Relaxed structures from a DFT study of the intrinsic stacking fault on (111) in a random fcc Ag0.833Al0.167 alloy

They can include metastable forms and reference structures, such as a clean host or a free molecule. Learned potentials proposed many of the starting structures, and made any amorphous part.

The alloy (Ag60Al12), relaxed in r2SCAN:
72
Lattice="8.6458 -4.9917 0 0 9.9833 0 -1.441 0.8319 14.1159" pbc="T T T"
Ag 4.257 -0.865 1.131
Al 5.769 -3.309 1.186
Al 1.362 -0.782 1.215
Ag 7.202 -0.826 1.186
Ag 2.851 1.619 1.182
Ag -0.023 1.69 1.218
Ag 5.769 1.67 1.192
Ag 1.466 4.169 1.228
Ag 4.368 4.182 1.223
Ag 7.185 4.24 1.205
Ag 0.042 6.718 1.198
Ag 2.946 6.694 1.203
Ag 7.094 -2.548 3.517
Ag 2.854 -0.041 3.532
Ag 5.695 -0.004 3.525
Ag -0.04 4.977 3.548
Al 5.804 4.971 3.548
Ag 4.291 2.522 3.572
Ag 7.182 2.514 3.553
Ag 2.954 5.02 3.558
Ag 1.474 7.464 3.551
Al 4.289 7.5 3.561
Ag 0.01 9.959 3.555
Ag 1.419 2.527 3.65
Ag 7.226 -4.113 5.901
Ag 5.718 -1.635 5.864
Ag 7.203 0.82 5.888
Ag 4.287 0.898 5.926
Al -0.074 3.317 5.85
Al 2.9 3.317 5.903
Ag 5.773 3.367 5.886
Ag 1.438 5.686 5.908
Ag 4.328 5.832 5.859
Ag 0.039 8.294 5.925
Ag 2.86 8.315 5.939
Ag 1.401 0.88 5.989
Ag 7.254 -0.874 8.184
Ag 1.43 4.034 8.201
Ag 4.277 4.097 8.205
Ag 5.759 6.641 8.241
Ag 4.309 -0.881 8.294
Ag 2.83 1.546 8.308
Al -0.04 1.643 8.302
Ag 5.796 1.643 8.261
Ag 7.237 4.195 8.253
Ag 2.897 6.609 8.313
Ag 0.035 6.688 8.268
Al 1.462 9.104 8.272
Al 4.39 -2.501 10.611
Ag 7.18 -2.503 10.573
Ag 0.038 0.012 10.555
Ag 5.79 -0.01 10.591
Ag 1.438 2.486 10.624
Ag 4.324 2.502 10.586
Ag 7.229 2.522 10.633
Al 2.862 4.92 10.57
Ag 0.047 5.003 10.583
Ag 5.685 5.014 10.602
Ag 1.542 7.451 10.632
Ag 2.902 -0.083 10.689
Al 1.455 0.906 12.927
Ag 2.871 3.367 12.935
Ag 4.3 5.898 12.93
Ag 7.301 -4.163 12.975
Al 2.905 -1.656 12.969
Ag 5.714 -1.671 12.959
Ag 4.281 0.852 12.959
Ag 7.208 0.864 12.96
Ag -0.014 3.35 12.957
Ag 5.783 3.366 12.967
Ag 1.45 5.85 12.958
Ag 0.128 8.408 12.986

The alloy (Ag60Al12), relaxed in r2SCAN:
72
Lattice="8.6458 -4.9917 0 0 9.9833 0 0 -1.6639 14.1148" pbc="T T T"
Al 7.261 -4.147 1.145
Ag 5.729 -1.673 1.157
Ag 8.618 -1.692 1.162
Ag 1.459 0.775 1.182
Ag 4.27 0.821 1.179
Ag 7.184 0.861 1.227
Ag 2.887 3.34 1.196
Ag 5.825 3.416 1.241
Ag 1.474 5.837 1.188
Ag 4.384 5.856 1.196
Ag 0.03 8.315 1.207
Al 2.912 -1.649 1.271
Ag 8.527 -4.997 3.519
Ag 7.132 -2.526 3.479
Ag 8.635 0.004 3.543
Ag 1.422 2.48 3.54
Ag 4.396 2.518 3.538
Al 7.232 2.477 3.543
Ag 1.413 7.496 3.541
Ag 4.265 -2.495 3.564
Ag 2.853 0.025 3.625
Ag 5.75 0.032 3.572
Ag 2.906 4.968 3.579
Al 5.697 5.04 3.572
Ag 5.761 3.339 5.846
Ag 7.147 -4.123 5.863
Ag 8.639 -1.677 5.876
Ag 5.728 -1.602 5.921
Al 1.366 0.835 5.855
Al 4.333 0.818 5.885
Ag 7.208 0.876 5.884
Ag 2.879 3.202 5.911
Ag 1.467 5.811 5.92
Ag 0.003 8.376 5.89
Ag 2.827 -1.593 5.99
Ag 4.293 5.828 5.953
Ag 2.874 1.539 8.189
Ag 0.049 1.625 8.176
Ag 5.716 1.602 8.2
Ag 7.197 4.146 8.234
Ag 5.744 -3.374 8.308
Ag 4.272 -0.951 8.302
Al 1.396 -0.853 8.293
Ag 7.239 -0.845 8.252
Ag 4.336 4.111 8.315
Ag 1.473 4.192 8.268
Al 2.895 6.612 8.259
Ag 0.04 6.693 8.254
Ag 8.624 -5 10.558
Ag 7.241 -2.495 10.579
Ag 2.886 -0.007 10.621
Ag 5.771 -0.003 10.583
Al 4.3 2.422 10.565
Ag 1.495 2.502 10.588
Ag 7.121 2.506 10.591
Ag 0.04 5.02 10.643
Ag 2.992 4.961 10.629
Al 5.822 4.971 10.591
Ag 1.48 7.505 10.565
Ag 4.344 -2.573 10.703
Ag 7.146 -4.155 12.914
Al 2.876 -1.591 12.947
Ag 1.442 0.82 12.949
Ag 4.34 0.859 12.94
Ag 2.906 3.338 12.938
Ag 5.738 3.385 12.912
Ag 0.007 8.335 12.947
Ag 5.731 -1.643 12.969
Ag 7.238 0.843 12.964
Ag 0.014 3.348 12.96
Al 4.325 5.848 13.008
Ag 1.587 5.923 12.996

The alloy (Ag60Al12), relaxed in r2SCAN:
72
Lattice="8.6458 -4.9917 0 0 9.9833 0 1.441 0.8319 14.1224" pbc="T T T"
Ag 1.483 0.817 1.139
Al 7.227 5.832 1.121
Ag 5.753 -1.715 1.211
Ag 8.652 -1.684 1.164
Ag 4.3 0.826 1.178
Ag 7.188 0.819 1.19
Ag 2.913 3.37 1.205
Ag 5.804 3.39 1.204
Ag 8.64 3.377 1.215
Ag 1.448 5.863 1.186
Ag 4.354 5.879 1.175
Al 2.867 8.346 1.234
Ag 8.548 -3.41 3.448
Ag 4.337 -0.812 3.539
Ag 8.658 1.665 3.54
Ag 1.456 4.145 3.547
Al 7.259 4.129 3.516
Ag 2.953 6.668 3.516
Al 5.765 6.682 3.549
Ag 1.47 9.147 3.535
Ag 7.191 -0.846 3.554
Ag 2.874 1.699 3.571
Ag 5.79 1.72 3.577
Ag 4.422 4.184 3.605
Ag 7.147 5.778 5.807
Ag 5.724 -1.688 5.929
Ag 8.625 -1.668 5.879
Ag 7.178 0.84 5.937
Ag 1.45 0.891 5.912
Al 2.839 3.35 5.852
Al 5.793 3.29 5.921
Ag 8.618 3.349 5.861
Ag 1.446 5.812 5.889
Ag 4.313 5.756 5.913
Ag 2.879 8.335 5.922
Ag 4.283 0.903 5.961
Ag 8.612 -3.355 8.233
Ag 4.3 4.045 8.184
Ag 1.479 4.119 8.189
Ag 7.147 4.094 8.2
Al 4.33 -0.877 8.258
Ag 7.172 -0.884 8.309
Ag 5.696 1.543 8.296
Al 2.815 1.642 8.276
Ag 8.667 1.652 8.261
Ag 5.767 6.604 8.318
Ag 2.904 6.7 8.267
Ag 1.455 9.184 8.264
Al 7.25 -2.501 10.603
Ag 2.911 0.021 10.56
Ag 8.672 0.001 10.585
Ag 1.401 2.488 10.556
Ag 4.312 2.491 10.607
Ag 7.195 2.494 10.588
Al 5.727 4.918 10.567
Ag 2.927 5.008 10.579
Ag 8.542 5 10.599
Ag 1.469 7.521 10.646
Ag 4.419 7.46 10.632
Ag 5.777 -0.075 10.701
Ag 8.585 -1.658 12.937
Ag 1.438 0.854 12.94
Al 4.312 0.907 12.925
Ag 2.881 3.33 12.937
Ag 5.768 3.351 12.945
Ag 4.338 5.844 12.944
Ag 7.164 5.882 12.914
Al 5.759 -1.624 13.003
Ag 7.164 0.832 12.98
Ag 8.671 3.333 12.97
Ag 1.451 5.842 12.955
Ag 3.001 8.425 12.997

The alloy (Ag60Al12), relaxed in r2SCAN:
72
Lattice="8.6458 -4.9917 0 0 9.9833 0 -1.441 0.8319 14.1255" pbc="T T T"
Al 7.232 -4.157 1.147
Ag 4.346 5.894 1.147
Ag 5.747 -1.714 1.188
Al 2.861 -1.639 1.211
Ag 1.474 0.817 1.171
Ag 4.282 0.827 1.177
Ag 7.179 0.817 1.185
Ag -0.005 3.29 1.161
Ag 2.901 3.366 1.207
Ag 5.808 3.397 1.177
Ag 1.435 5.863 1.193
Ag -0.006 8.36 1.222
Al 5.765 -3.326 3.539
Ag 4.31 -0.859 3.493
Ag 7.167 -0.859 3.54
Ag -0.074 1.582 3.511
Ag 5.743 1.704 3.541
Ag 1.404 4.14 3.533
Al 7.263 4.14 3.539
Ag 4.395 4.204 3.528
Ag 2.906 6.642 3.514
Ag 1.457 9.126 3.543
Ag 2.871 1.713 3.629
Ag -0.02 6.668 3.556
Ag 5.783 4.967 5.823
Ag 4.36 7.448 5.849
Ag 7.253 -2.515 5.907
Ag 2.9 0.004 5.901
Ag 5.746 0.022 5.892
Al 1.394 2.495 5.857
Al 4.328 2.468 5.907
Ag 7.192 2.518 5.872
Ag 2.876 4.884 5.882
Ag 0.01 4.989 5.883
Ag 1.495 7.482 5.949
Ag 0.062 0.021 5.963
Ag 5.779 -3.328 8.227
Ag 7.196 -0.822 8.244
Ag 2.772 1.588 8.194
Ag 5.733 1.665 8.226
Ag 1.415 4.086 8.234
Ag 4.323 4.109 8.203
Ag 4.263 -0.886 8.294
Al -0.053 1.678 8.279
Ag 7.253 4.197 8.267
Ag 2.909 6.581 8.314
Ag 0.009 6.683 8.257
Al 1.448 9.089 8.283
Al 4.374 -2.485 10.591
Ag 7.172 -2.493 10.575
Ag 0.021 0.025 10.571
Ag 5.767 0.017 10.604
Ag 1.434 2.486 10.596
Ag 4.303 2.509 10.578
Ag 7.22 2.525 10.624
Al 2.855 4.925 10.582
Ag 0.039 5.013 10.611
Ag 5.679 5.014 10.597
Ag 1.539 7.467 10.616
Ag 2.88 -0.048 10.662
Ag 5.7 -1.661 12.941
Al 1.419 0.906 12.925
Ag -0.001 3.322 12.949
Ag 2.879 3.351 12.942
Ag 1.454 5.849 12.945
Ag 4.285 5.882 12.899
Ag 7.201 -4.139 12.964
Al 2.88 -1.621 12.972
Ag 4.265 0.836 12.967
Ag 7.213 0.851 12.963
Ag 5.793 3.332 12.962
Ag 0.115 8.417 12.989

The alloy (Ag60Al12), relaxed in r2SCAN:
72
Lattice="8.6458 -4.9917 0 0 9.9833 0 0 -1.6639 14.1183" pbc="T T T"
Al 7.221 -4.159 1.136
Ag 8.634 -1.702 1.146
Ag 4.334 5.893 1.138
Ag 5.74 -1.715 1.191
Al 2.866 -1.628 1.235
Ag 1.474 0.817 1.175
Ag 4.282 0.828 1.198
Ag 7.182 0.819 1.173
Ag 2.901 3.356 1.219
Ag 5.807 3.403 1.155
Ag 8.637 3.366 1.237
Ag 1.431 5.857 1.192
Ag 8.549 -3.394 3.483
Al 5.741 -3.32 3.546
Ag 4.306 -0.847 3.525
Ag 7.156 -0.829 3.524
Ag 5.748 1.729 3.527
Ag 1.396 4.136 3.522
Al 7.252 4.147 3.54
Ag 4.399 4.205 3.516
Ag 2.909 6.637 3.517
Ag 1.467 -0.843 3.553
Ag 8.625 1.678 3.565
Ag 2.869 1.708 3.669
Al 1.367 2.493 5.847
Ag 5.771 4.996 5.834
Ag 4.313 -2.489 5.881
Ag 7.174 -2.476 5.855
Ag 0.026 0.048 5.891
Ag 5.735 0.087 5.887
Al 4.363 2.503 5.907
Ag 7.203 2.544 5.884
Ag 2.885 4.867 5.866
Ag 0.008 4.973 5.885
Ag 1.49 7.46 5.913
Ag 2.851 0.047 6.008
Ag 7.183 -4.197 8.249
Ag 5.737 -1.648 8.231
Ag 7.252 0.829 8.246
Ag 2.845 3.225 8.163
Ag 0.021 3.275 8.197
Ag 4.329 5.844 8.246
Ag 0.078 8.338 8.227
Al 2.924 -1.706 8.268
Al 1.38 0.805 8.28
Ag 4.296 0.82 8.286
Ag 5.703 3.318 8.255
Ag 1.487 5.828 8.268
Ag 8.61 -4.976 10.584
Ag 7.205 -2.481 10.588
Ag 2.889 -0.066 10.565
Ag 5.787 0.016 10.604
Ag 1.498 2.45 10.557
Al 4.324 2.42 10.589
Ag 7.16 2.528 10.584
Ag 3.009 4.88 10.608
Ag 0.063 4.985 10.621
Al 5.792 4.997 10.552
Ag 1.454 7.478 10.618
Ag 4.309 -2.57 10.654
Ag 7.129 -4.161 12.927
Al 2.867 -1.592 12.942
Ag 1.447 0.806 12.936
Ag 4.318 0.844 12.938
Ag 7.244 0.833 12.95
Ag 0.007 3.329 12.945
Ag 2.876 3.322 12.939
Ag 5.71 3.388 12.873
Ag 5.698 -1.668 12.969
Ag 8.63 3.343 12.974
Ag 1.567 5.911 13.013
Al 4.311 5.857 12.961

The alloy (Ag60Al12), relaxed in r2SCAN:
72
Lattice="8.6458 -4.9917 0 0 9.9833 0 1.441 0.8319 14.1166" pbc="T T T"
Al 7.217 5.828 1.145
Ag 4.323 5.898 1.144
Ag 5.742 -1.709 1.191
Ag 8.655 -1.686 1.164
Ag 1.471 0.826 1.152
Ag 4.28 0.81 1.189
Ag 7.179 0.821 1.163
Ag 2.905 3.369 1.2
Ag 5.803 3.389 1.183
Ag 8.625 3.375 1.225
Ag 1.445 5.853 1.191
Al 2.843 8.338 1.238
Ag 8.55 -3.395 3.479
Ag 4.298 -0.859 3.531
Ag 7.15 -0.835 3.524
Ag 5.74 1.706 3.533
Ag 8.619 1.672 3.544
Ag 1.402 4.138 3.529
Al 7.247 4.139 3.536
Ag 4.395 4.199 3.52
Ag 2.914 6.634 3.531
Al 5.736 6.654 3.538
Ag 1.458 9.138 3.539
Ag 2.863 1.707 3.641
Al 1.369 2.488 5.84
Ag 5.772 4.992 5.833
Ag 7.164 -2.474 5.852
Ag 8.646 -0.017 5.882
Ag 5.732 0.071 5.902
Al 4.351 2.49 5.893
Ag 7.212 2.532 5.871
Ag 2.882 4.85 5.88
Ag 8.665 5.04 5.887
Ag 1.487 7.461 5.896
Ag 4.313 7.483 5.917
Ag 2.843 0.05 5.974
Ag 8.693 -1.712 8.175
Ag 2.875 3.216 8.193
Ag 5.725 3.274 8.2
Ag 8.685 3.36 8.227
Ag 7.196 5.81 8.236
Ag 1.466 5.852 8.233
Al 2.906 8.281 8.238
Ag 5.74 -1.707 8.282
Ag 4.273 0.723 8.285
Al 1.407 0.816 8.275
Ag 7.218 0.805 8.255
Ag 4.331 5.779 8.277
Ag 8.667 -3.355 10.547
Al 4.309 4.163 10.549
Ag 1.494 9.145 10.536
Ag 7.223 -0.885 10.594
Ag 2.894 1.67 10.612
Ag 5.733 1.699 10.597
Ag 8.631 1.672 10.596
Ag 1.484 4.184 10.572
Ag 7.121 4.194 10.592
Ag 2.941 6.679 10.563
Al 5.826 6.667 10.583
Ag 4.4 -0.849 10.708
Ag 4.379 5.842 12.848
Ag 7.132 0.788 12.936
Ag 8.658 3.339 12.92
Ag 2.926 3.353 12.905
Ag 1.457 5.863 12.945
Ag 7.201 5.884 12.934
Al 5.764 -1.654 12.974
Ag 8.639 -1.646 12.966
Ag 1.432 0.866 12.956
Al 4.288 0.856 12.956
Ag 5.758 3.302 12.962
Ag 2.953 8.398 13.029

The alloy (Ag60Al12), relaxed in r2SCAN:
72
Lattice="8.6473 -4.9925 0 0 9.985 0 -1.4412 0.8321 14.1148" pbc="T T T"
Ag 1.512 4.187 1.133
Ag 4.226 -0.895 1.227
Ag 7.249 -0.814 1.239
Ag 2.848 1.628 1.206
Ag 5.752 1.646 1.2
Ag 0.008 1.675 1.198
Ag 4.331 4.204 1.173
Ag 7.229 4.161 1.185
Al 2.882 6.644 1.193
Ag 0.042 6.673 1.215
Al 1.395 9.175 1.174
Ag 5.756 -3.27 1.293
Al 7.288 -2.522 3.543
Ag 0.035 -0.016 3.537
Ag 4.311 2.532 3.527
Ag 2.905 5.064 3.521
Ag 1.535 7.513 3.457
Al 4.378 -2.48 3.592
Ag 5.786 -0.062 3.562
Ag 2.899 0.01 3.563
Ag 1.412 2.521 3.572
Ag 7.186 2.468 3.559
Ag 5.802 5.053 3.583
Ag 0.005 5.016 3.656
Ag 7.249 -4.149 5.89
Ag 5.765 -1.67 5.868
Ag 4.344 0.856 5.896
Ag -0.022 3.343 5.94
Ag 2.874 3.339 5.895
Ag 5.802 3.319 5.9
Al 1.469 5.763 5.896
Ag 4.304 5.82 5.905
Ag 0.048 8.172 5.859
Ag 2.877 8.276 5.87
Ag 1.436 0.763 5.988
Al 7.163 0.811 5.966
Ag 4.255 -0.835 8.238
Ag 5.75 1.648 8.237
Al -0.009 1.677 8.221
Ag 7.303 4.162 8.203
Ag 0.006 6.614 8.225
Ag 2.875 6.658 8.23
Ag 5.822 -3.333 8.264
Ag 7.212 -0.876 8.304
Ag 2.785 1.638 8.311
Ag 4.348 4.146 8.272
Ag 1.444 4.156 8.258
Al 1.451 9.091 8.275
Ag -0.005 0.034 10.524
Ag 4.356 -2.492 10.601
Al 7.131 -2.51 10.624
Ag 2.856 -0.023 10.628
Ag 5.796 -0.009 10.597
Ag 4.256 2.491 10.615
Ag 7.185 2.497 10.595
Ag 1.242 2.575 10.63
Al -0.029 5.048 10.567
Ag 2.814 5.015 10.623
Ag 5.761 4.986 10.605
Ag 1.402 7.48 10.616
Ag 7.232 -4.111 12.925
Ag 7.313 0.815 12.909
Al 1.464 5.877 12.924
Ag 5.795 -1.662 12.964
Ag 4.333 0.815 12.972
Ag 1.426 0.881 12.971
Ag 5.762 3.305 12.955
Al -0.016 3.36 12.985
Ag 2.804 3.371 12.965
Ag 4.309 5.819 12.96
Ag 2.87 8.282 12.999
Ag 0.036 8.371 13.023

The alloy (Ag60Al12), relaxed in r2SCAN:
72
Lattice="8.6473 -4.9925 0 0 9.985 0 0 -1.6642 14.1063" pbc="T T T"
Ag 2.862 3.39 1.106
Ag 5.736 -1.674 1.18
Al 2.896 -1.592 1.215
Ag 4.331 0.835 1.208
Ag 1.428 0.874 1.219
Ag 7.258 0.85 1.172
Ag 0.005 3.344 1.189
Al 4.366 5.825 1.224
Ag 1.584 5.915 1.16
Ag 0.067 8.358 1.196
Ag 7.172 -4.195 1.297
Ag 5.747 3.348 1.252
Ag 4.332 -2.521 3.499
Ag 2.867 -0.024 3.549
Ag 5.79 0.022 3.535
Ag 0.025 5.004 3.531
Ag 2.967 4.977 3.496
Ag 7.25 -2.511 3.587
Al 0.048 0.021 3.551
Ag 1.457 2.52 3.62
Ag 4.325 2.507 3.581
Ag 7.223 2.592 3.554
Al 5.792 5.01 3.606
Ag 1.451 7.507 3.558
Ag 7.202 -4.163 5.874
Ag 5.774 -1.656 5.894
Al 8.607 -1.69 5.94
Ag 1.424 0.844 5.918
Ag 4.319 0.82 5.917
Ag 7.248 0.817 5.886
Al 2.893 3.26 5.894
Ag 5.748 3.318 5.908
Ag 1.486 5.683 5.879
Ag 4.316 5.786 5.866
Ag 0.027 8.334 5.888
Ag 2.877 -1.738 5.976
Ag 5.692 -3.343 8.248
Ag 7.19 -0.856 8.217
Al 1.431 -0.827 8.198
Ag 1.44 4.107 8.224
Ag 4.311 4.157 8.222
Ag 0.082 6.659 8.205
Ag 4.224 -0.871 8.306
Ag 0.008 1.613 8.294
Ag 5.792 1.649 8.274
Ag 2.883 1.652 8.251
Ag 7.256 4.151 8.273
Al 2.889 6.592 8.266
Ag 1.43 7.527 10.507
Al 8.578 -5.005 10.607
Ag 4.291 -2.523 10.638
Ag 7.245 -2.515 10.586
Ag 5.702 -0.012 10.596
Ag 8.61 -0.005 10.583
Ag 2.683 0.065 10.621
Al 1.424 2.538 10.567
Ag 4.255 2.515 10.619
Ag 7.178 2.496 10.63
Ag 2.845 4.979 10.596
Ag 5.79 4.987 10.627
Ag 7.247 -4.156 12.95
Ag 5.805 -1.67 12.933
Ag 4.267 0.832 12.931
Ag 0.145 3.301 12.922
Al 2.896 3.356 12.916
Ag 8.636 3.402 12.909
Ag 1.43 5.881 12.937
Ag 2.874 -1.653 12.99
Al 1.434 0.817 12.978
Ag 7.195 0.848 12.961
Ag 5.682 3.331 13.027
Ag 4.266 5.792 13.021

The alloy (Ag60Al12), relaxed in r2SCAN:
72
Lattice="8.6473 -4.9925 0 0 9.985 0 1.4412 0.8321 14.1254" pbc="T T T"
Ag 2.919 3.426 1.106
Ag 8.673 3.353 1.147
Ag 5.666 -1.701 1.203
Ag 8.681 -1.658 1.186
Ag 4.329 0.83 1.192
Ag 7.26 0.809 1.176
Ag 1.423 0.886 1.18
Ag 5.79 3.307 1.204
Al 4.341 5.818 1.226
Ag 1.571 5.925 1.162
Al 2.837 8.417 1.191
Ag 7.143 5.869 1.278
Al 8.727 -3.326 3.537
Ag 7.195 -0.936 3.512
Ag 4.326 -0.824 3.544
Ag 2.906 1.722 3.532
Ag 4.392 4.226 3.54
Ag 7.28 4.196 3.545
Ag 2.973 6.639 3.543
Ag 1.49 9.174 3.498
Ag 8.692 1.635 3.556
Ag 5.799 1.658 3.555
Ag 1.437 4.155 3.554
Al 5.795 6.664 3.579
Ag 7.205 5.859 5.839
Ag 5.717 -1.701 5.889
Ag 8.67 -1.637 5.899
Ag 7.206 0.814 5.89
Ag 1.433 0.854 5.857
Ag 5.779 3.331 5.913
Ag 8.675 3.296 5.897
Ag 2.904 3.391 5.927
Al 1.424 5.803 5.902
Al 4.357 5.774 5.913
Ag 2.883 8.208 5.901
Ag 4.278 0.792 5.967
Ag 8.63 1.633 8.212
Al 2.86 1.668 8.202
Ag 2.883 6.604 8.219
Ag 5.761 6.643 8.215
Ag 1.508 9.16 8.214
Ag 8.689 -3.342 8.277
Al 4.325 -0.89 8.273
Ag 7.129 -0.849 8.261
Ag 5.662 1.622 8.304
Ag 1.449 4.108 8.31
Ag 4.329 4.147 8.26
Ag 7.231 4.15 8.271
Ag 2.865 0.041 10.508
Ag 7.231 -2.504 10.637
Ag 5.731 -0.028 10.647
Ag 8.682 -0.02 10.604
Al 1.366 2.482 10.613
Ag 7.143 2.475 10.593
Ag 4.127 2.568 10.624
Al 2.867 5.031 10.564
Ag 5.705 5.014 10.62
Ag 8.62 4.988 10.637
Ag 1.408 7.474 10.577
Ag 4.293 7.475 10.592
Ag 1.424 0.902 12.916
Ag 5.705 3.322 12.926
Ag 1.591 5.796 12.937
Al 4.332 5.856 12.914
Ag 2.876 8.371 12.924
Ag 5.709 -1.71 13.033
Ag 8.686 -1.656 12.97
Ag 4.313 0.841 12.985
Ag 7.244 0.814 12.957
Al 2.87 3.313 12.989
Ag 8.638 3.319 12.951
Ag 7.127 5.819 13.039

The alloy (Ag60Al12), relaxed in r2SCAN:
72
Lattice="8.6473 -4.9925 0 0 9.985 0 -1.4412 0.8321 14.1086" pbc="T T T"
Ag 2.912 3.432 1.111
Ag 5.686 -1.702 1.23
Al 2.837 -1.558 1.188
Ag 4.325 0.824 1.185
Ag 7.25 0.798 1.183
Ag 1.424 0.875 1.17
Ag 0.038 3.33 1.223
Ag 5.787 3.311 1.209
Al 4.349 5.83 1.222
Ag 1.554 5.918 1.163
Ag 0.017 8.342 1.166
Ag 7.148 -4.126 1.285
Ag 1.473 -0.816 3.515
Ag 4.348 -0.811 3.549
Ag 2.866 1.708 3.509
Ag 5.771 1.68 3.533
Ag 4.358 4.24 3.514
Ag 0.003 6.646 3.544
Ag 2.974 6.697 3.473
Al 5.831 -3.298 3.61
Ag 7.248 -0.897 3.567
Al 0.078 1.65 3.551
Ag 1.462 4.206 3.6
Ag 7.263 4.232 3.587
Ag 7.242 -2.537 5.891
Ag 0.075 0 5.945
Ag 2.907 -0.035 5.919
Ag 5.809 -0.02 5.921
Ag 1.408 2.55 5.877
Ag 4.285 2.508 5.87
Ag 7.216 2.467 5.885
Al -0.04 5.024 5.916
Al 2.895 4.99 5.888
Ag 5.737 4.972 5.889
Ag 1.463 7.417 5.88
Ag 4.352 7.436 5.853
Al -0.006 1.61 8.189
Ag 5.705 1.656 8.247
Ag 4.294 4.148 8.234
Ag 7.238 4.128 8.221
Ag 1.439 4.155 8.185
Ag 2.917 6.648 8.219
Al 1.455 9.046 8.244
Ag 5.839 -3.341 8.291
Ag 4.299 -0.853 8.262
Ag 7.265 -0.894 8.291
Ag 2.752 1.594 8.276
Ag 0.003 6.614 8.252
Ag -0.021 0.033 10.494
Ag 4.354 -2.505 10.645
Al 7.128 -2.528 10.604
Ag 2.852 -0.03 10.618
Ag 5.817 -0.032 10.601
Ag 4.242 2.479 10.593
Ag 7.166 2.477 10.599
Ag 1.231 2.571 10.579
Al -0.02 5.037 10.561
Ag 2.806 5.009 10.61
Ag 5.721 4.971 10.618
Ag 1.417 7.482 10.595
Ag 7.177 -4.104 12.898
Ag 4.359 0.807 12.939
Ag 2.808 3.323 12.916
Ag -1.293 5.786 12.941
Al 1.45 5.86 12.894
Ag -0.012 8.373 12.924
Ag 5.811 -1.661 12.973
Ag 1.423 0.843 12.952
Al -0.007 3.308 12.975
Ag 5.744 3.315 12.952
Ag 4.239 5.821 13.029
Ag 2.826 8.29 13.034

The alloy (Ag60Al12), relaxed in r2SCAN:
72
Lattice="8.6473 -4.9925 0 0 9.985 0 0 -1.6642 14.1162" pbc="T T T"
Ag 2.911 3.405 1.117
Ag 5.675 -1.713 1.216
Al 2.831 -1.581 1.189
Ag 4.322 0.811 1.201
Ag 7.247 0.794 1.158
Ag 1.428 0.862 1.17
Ag 0.037 3.315 1.202
Ag 5.782 3.302 1.192
Al 4.346 5.818 1.21
Ag 1.548 5.888 1.166
Ag 0.012 8.337 1.178
Ag 7.141 -4.131 1.275
Ag 7.231 -0.883 3.519
Ag 1.471 -0.821 3.524
Al 0.079 1.65 3.517
Ag 8.643 1.647 3.538
Ag 2.866 1.695 3.527
Ag 5.775 1.689 3.529
Ag 4.348 4.23 3.511
Ag 2.979 6.688 3.458
Al 5.803 -3.299 3.608
Ag 4.343 -0.819 3.572
Ag 1.448 4.187 3.605
Ag 7.243 4.226 3.577
Ag 7.212 -2.496 5.828
Ag 1.476 7.393 5.847
Ag 4.306 -2.534 5.889
Ag 0.035 0.024 5.885
Ag 5.808 0.023 5.892
Al 8.612 -0.007 5.91
Ag 1.436 2.521 5.895
Ag 4.315 2.514 5.87
Ag 7.252 2.504 5.904
Al 2.896 4.939 5.886
Ag 5.738 4.998 5.89
Ag 2.88 -0.043 5.963
Ag 7.238 -4.173 8.249
Ag 5.732 -1.692 8.238
Ag 7.224 0.836 8.233
Al 1.416 0.887 8.185
Ag 0.001 3.328 8.224
Ag 1.455 5.842 8.17
Ag 4.291 5.805 8.241
Al 2.921 -1.688 8.253
Ag 4.268 0.791 8.259
Ag 2.852 3.304 8.271
Ag 5.765 3.302 8.251
Ag 0.107 8.411 8.261
Ag 2.665 0.041 10.539
Al 8.569 -5.017 10.583
Ag 4.277 -2.484 10.598
Ag 7.243 -2.517 10.601
Ag 5.728 0 10.597
Ag 8.635 -0.034 10.581
Al 1.415 2.513 10.562
Ag 4.282 2.499 10.633
Ag 7.204 2.502 10.61
Ag 2.864 4.934 10.647
Ag 5.776 5.013 10.621
Ag 1.437 7.453 10.557
Ag 5.789 -1.694 12.946
Ag 4.242 0.804 12.916
Ag 7.194 0.817 12.945
Ag 0.146 3.269 12.93
Al 2.898 3.332 12.914
Ag 8.623 3.379 12.915
Ag 7.249 -4.166 12.956
Ag 2.866 -1.666 12.965
Al 1.437 0.79 12.962
Ag 5.683 3.319 13.022
Ag 4.267 5.789 13.025
Ag 1.426 5.851 12.96
